Relaxed surfaces of Ni3O4 (Fd-3m)

Miller indices refer to the conventional cell with roughly a = 8.1 Å. A slab's termination, or an adsorbate's site, needn't be the most stable one. Unless it was free, the lattice is the bulk crystal's, which may come from another functional.

A (100) slab (36 Ni and 48 O atoms), relaxed in r2SCAN with the first 28 atoms held:
84
Lattice="5.7353 0 0 0 11.4705 0 0 0 25.2001" pbc="T T F"
O 2.868 0.096 11.045
O 2.868 2.772 11.045
O 2.868 5.831 11.045
O 2.868 8.507 11.045
Ni 1.434 1.434 11.113
Ni 4.301 1.434 11.113
Ni 1.434 7.169 11.113
Ni 4.301 7.169 11.113
O 0 0.096 11.181
O 0 2.772 11.181
O 0 5.831 11.181
O 0 8.507 11.181
Ni 2.868 4.301 12.127
Ni 2.868 10.037 12.127
Ni 0 0 13.141
O 1.338 1.434 13.073
O 4.397 1.434 13.073
Ni 0 2.868 13.141
Ni 0 5.735 13.141
O 1.338 7.169 13.073
O 4.397 7.169 13.073
Ni 0 8.603 13.141
O 1.338 4.301 13.208
O 4.397 4.301 13.208
O 1.338 10.037 13.208
O 4.397 10.037 13.208
Ni 2.868 1.434 14.155
Ni 2.868 7.169 14.155
O 0 3.085 7.09
O 0 5.517 7.085
O 0 8.82 7.09
O 0 11.252 7.085
Ni 1.422 4.301 7.194
Ni 4.313 4.301 7.194
Ni 1.422 10.036 7.194
Ni 4.313 10.036 7.194
O 2.868 3.091 7.256
O 2.868 5.512 7.26
O 2.868 8.826 7.256
O 2.868 11.248 7.26
Ni 0 1.432 7.959
Ni 0 7.167 7.959
O 1.543 1.43 9.148
O 4.193 1.43 9.148
Ni 2.868 2.873 9.118
Ni 2.868 5.728 9.12
O 1.543 7.165 9.148
O 4.193 7.165 9.148
Ni 2.868 8.608 9.118
Ni 2.868 11.463 9.12
O 1.569 4.303 9.17
O 4.166 4.303 9.17
O 1.569 10.038 9.17
O 4.166 10.038 9.17
Ni 0 4.299 10.154
Ni 0 10.034 10.154
O 0 5.583 15.106
O 0 11.319 15.106
O 2.868 2.968 15.198
Ni 1.465 4.305 15.178
Ni 4.27 4.305 15.178
O 2.868 5.677 15.24
O 2.868 8.703 15.198
Ni 1.465 10.041 15.178
Ni 4.27 10.041 15.178
O 2.868 11.412 15.24
O 0 2.949 15.298
O 0 8.684 15.298
Ni 0 1.249 16.231
Ni 0 6.985 16.231
Ni 2.868 0.137 17.219
Ni 2.868 2.919 17.177
O 1.597 4.287 17.209
O 4.139 4.287 17.209
Ni 2.868 5.872 17.219
Ni 2.868 8.655 17.177
O 1.597 10.022 17.209
O 4.139 10.022 17.209
O 1.509 1.618 17.37
O 4.226 1.618 17.37
Ni 0 3.25 17.401
O 1.509 7.353 17.37
O 4.226 7.353 17.37
Ni 0 8.985 17.401

A (100) slab (36 Ni and 48 O atoms), relaxed in r2SCAN:
84
Lattice="8.1109 0 0 0 8.1109 0 0 0 26.1463" pbc="T T F"
O 2.199 0.12 7.945
O 3.884 1.908 7.945
O 1.775 3.803 7.9
O 6.205 4.225 7.941
O 7.989 5.914 7.941
O 4.309 6.336 7.9
Ni 4.08 0.068 8.071
Ni 2.004 1.96 8.071
Ni 8.043 4.033 8.072
Ni 3.042 5.069 8.121
Ni 6.151 6.106 8.072
O 0.098 2.129 8.185
O 5.985 8.009 8.185
Ni 5.121 2.99 8.826
Ni 0.962 7.148 8.826
O 3.941 4.17 9.839
O 2.142 5.969 9.839
Ni 6.096 0.011 10.035
Ni 8.098 2.017 10.035
O 8.033 0.065 10.058
O 6.161 1.963 10.058
O 1.912 2.072 10.057
O 0.043 3.952 10.06
Ni 1.967 3.996 10.092
Ni 4.117 6.142 10.092
O 6.04 6.186 10.06
O 4.171 8.067 10.057
Ni 3.042 1.014 11.093
Ni 7.097 5.069 11.099
O 6.168 0.079 11.961
O 8.026 1.949 11.961
Ni 6.069 2.037 12.038
O 2.112 4.142 12.039
Ni 4.05 4.058 12.049
O 3.971 5.997 12.039
Ni 2.033 6.08 12.049
Ni 0.014 8.101 12.038
O 4.137 2.129 12.081
O 5.993 3.986 12.131
O 0.09 6.152 12.131
O 1.947 8.01 12.081
Ni 0.998 3.042 13.073
Ni 5.085 7.097 13.073
O 5.993 2.097 14.015
O 0.09 8.042 14.015
Ni 2.033 0.003 14.097
O 3.971 0.086 14.107
O 2.112 1.941 14.107
Ni 4.05 2.025 14.097
O 4.137 3.954 14.066
Ni 6.069 4.046 14.108
Ni 0.014 6.093 14.108
O 1.947 6.185 14.066
O 8.026 4.134 14.185
O 6.168 6.004 14.185
Ni 7.097 1.014 15.047
Ni 3.042 5.069 15.054
O 0.043 2.131 16.087
Ni 1.967 2.087 16.054
O 1.912 4.012 16.089
O 6.161 4.121 16.089
Ni 8.098 4.066 16.111
O 8.033 6.018 16.089
O 4.171 6.127 16.089
Ni 6.096 6.072 16.111
O 6.04 8.008 16.087
Ni 4.117 8.052 16.054
O 2.142 0.115 16.307
O 3.941 1.913 16.307
Ni 5.121 3.093 17.32
Ni 0.962 7.046 17.32
Ni 3.042 1.014 18.025
O 0.098 3.954 17.962
O 5.985 6.185 17.962
Ni 8.043 2.05 18.074
Ni 2.004 4.123 18.076
Ni 4.08 6.015 18.076
Ni 6.151 8.088 18.074
O 7.989 0.17 18.205
O 6.205 1.858 18.205
O 1.775 2.281 18.246
O 3.884 4.176 18.202
O 2.199 5.963 18.202
O 4.309 7.858 18.246

A (311) slab (30 Ni and 40 O atoms), relaxed in r2SCAN with the first 23 atoms held:
70
Lattice="5.7353 0 0 -2.8676 9.5108 0 0 0 25.6574" pbc="T T F"
Ni 1.434 8.214 10.964
O -1.434 6.427 11.168
O 0.096 1.7 11.331
O 2.772 1.7 11.331
O 1.434 6.369 11.29
Ni 1.434 3.026 11.881
O 0.096 4.352 12.431
O 2.772 4.352 12.431
O -1.434 9.194 12.472
O 1.434 9.136 12.594
Ni -1.434 7.349 12.798
Ni 0 0.865 13.104
Ni 2.868 0.865 13.104
Ni 1.434 5.62 13.104
Ni 4.301 3.891 13.409
O 1.434 2.104 13.613
O 4.301 2.046 13.736
O 0.096 6.888 13.776
O 2.772 6.888 13.776
Ni 1.434 8.214 14.327
O 2.963 0.029 14.877
O 5.64 0.029 14.877
O 1.434 4.871 14.918
Ni 4.301 2.334 7.289
O -0.082 3.55 7.492
O 2.95 3.55 7.492
O 1.434 8.407 7.574
O -1.434 8.313 7.846
Ni 1.434 6.652 8.081
Ni -1.434 4.755 8.207
Ni 0.007 9.449 8.242
Ni 2.861 9.449 8.242
Ni 1.434 3.099 8.427
O 4.301 1.145 8.709
O 1.434 1.176 8.732
O -0.121 6.047 8.867
O 2.989 6.047 8.867
Ni -1.434 7.362 9.471
O 4.301 3.992 10.043
O 1.434 3.94 10.127
O -0.112 8.67 10.056
O 2.98 8.67 10.056
Ni 4.301 2.16 10.375
Ni -0.001 5.179 10.649
Ni 2.868 5.179 10.649
Ni 1.434 0.447 10.652
O -1.434 4.815 15.082
Ni 1.434 3.038 15.213
Ni 4.301 1.29 15.532
Ni 0 6.061 15.559
Ni 2.868 6.061 15.559
Ni -1.434 9.103 15.927
O 1.434 7.293 16.029
O -0.122 2.59 16.124
O 2.99 2.59 16.124
O -1.434 7.242 16.117
Ni 4.301 3.877 16.758
O 4.301 0.568 17.384
O -0.145 5.224 17.357
O 3.012 5.224 17.357
O 1.434 0.617 17.476
Ni 1.434 8.133 17.809
Ni 0.022 1.747 17.911
Ni 2.846 1.747 17.911
Ni -1.434 6.568 17.971
Ni 1.434 4.635 18.166
O 4.301 2.872 18.345
O 1.434 2.829 18.531
O -0.061 7.61 18.554
O 2.929 7.61 18.554

A (310) slab (48 Ni and 64 O atoms), relaxed in r2SCAN:
112
Lattice="8.1109 0 0 0 12.8244 0 0 0 24.3251" pbc="T T F"
O 2.221 10.284 7.045
O 2.061 4.258 7.143
Ni 0.427 10.251 7.31
O 3.679 6.724 7.509
O 0.241 12.074 7.6
Ni 3.122 8.686 7.675
Ni 2.142 12.129 7.721
Ni 1.97 5.959 7.775
Ni 1.406 2.883 7.935
O 0.051 5.873 7.944
O 4.005 12.304 7.889
O 2.199 1.208 8.337
O 5.966 1.371 8.332
O 6.127 7.788 8.292
Ni 4.121 1.26 8.418
Ni 7.938 7.636 8.464
O 1.689 7.671 8.484
Ni 7.137 12.817 8.806
O 4.222 3.057 8.9
Ni 4.938 6.397 8.853
O 7.89 9.467 8.873
Ni 6.078 3.129 8.979
O 8.022 3.214 9.037
Ni 6.022 9.512 8.968
O 4.168 9.571 9.011
O 6.008 11.366 9.526
O 6.106 4.987 9.58
Ni 8.063 5.135 9.634
Ni 4.083 11.533 9.58
O 1.89 5.288 9.697
O 2.168 11.645 9.656
Ni 3.052 3.83 10.143
Ni 2.041 0.642 10.248
Ni 1.002 10.255 10.216
O 3.974 0.59 10.274
O 0.072 0.652 10.305
O 0.008 6.997 10.331
Ni 1.955 7.068 10.332
O 3.949 7.051 10.382
O 1.945 2.457 10.911
Ni 8.091 2.541 10.868
O 6.158 2.623 10.894
O 2.065 8.859 10.94
Ni 4.05 8.936 10.872
O 6.012 9.022 10.89
O 4.15 10.821 11.345
O 7.985 4.426 11.391
Ni 6.043 4.472 11.503
Ni 6.093 10.877 11.466
Ni 5.061 1.302 11.577
O 4.107 4.532 11.619
O 8.019 10.955 11.595
Ni 7.055 7.709 11.656
Ni 8.089 0.009 12.134
O 1.901 0.099 12.116
O 6.167 12.734 12.145
O 5.957 6.313 12.209
Ni 4.034 6.403 12.191
O 2.112 6.503 12.18
O 0.052 1.881 12.706
Ni 1.005 5.11 12.748
O 3.964 8.282 12.731
Ni 3 11.528 12.669
Ni 1.988 1.941 12.822
O 3.929 1.986 12.935
Ni 2.037 8.36 12.859
O 0.095 8.415 12.98
O 2.102 3.789 13.431
O 6.001 3.955 13.414
O 1.956 10.215 13.436
O 6.12 10.378 13.385
Ni 4.036 3.871 13.457
Ni 8.105 10.301 13.453
O 8.005 12.186 13.943
O 4.127 5.76 14.021
O 4.064 12.24 13.994
Ni 6.011 12.168 13.993
Ni 6.096 5.77 14.078
O 8.029 5.822 14.051
Ni 5.058 8.982 14.109
Ni 7.107 2.582 14.182
O 5.946 1.124 14.628
Ni 4.007 1.277 14.691
O 2.05 1.425 14.745
O 6.224 7.592 14.669
Ni 0.027 7.703 14.745
O 1.953 7.871 14.799
O 3.966 3.199 15.288
Ni 2.023 3.284 15.346
O 0.112 9.665 15.314
O 0.166 3.355 15.425
Ni 1.967 9.724 15.357
Ni 0.882 0.016 15.472
Ni 3.081 6.419 15.52
O 3.835 9.769 15.452
O 5.744 11.565 15.841
Ni 0.066 5.153 15.907
Ni 3.883 11.6 15.861
O 1.911 5.041 15.993
O 6.254 5.205 15.988
O 2.071 11.449 16.033
O 4.106 0.539 16.381
Ni 5.461 3.53 16.39
O 8.061 6.933 16.436
Ni 6.026 0.453 16.55
Ni 6.197 7.107 16.604
O 4.297 7.162 16.725
Ni 7.177 10.55 16.65
O 7.735 12.512 16.816
Ni 4.483 8.986 17.015
O 6.116 2.154 17.182
O 6.276 8.953 17.28
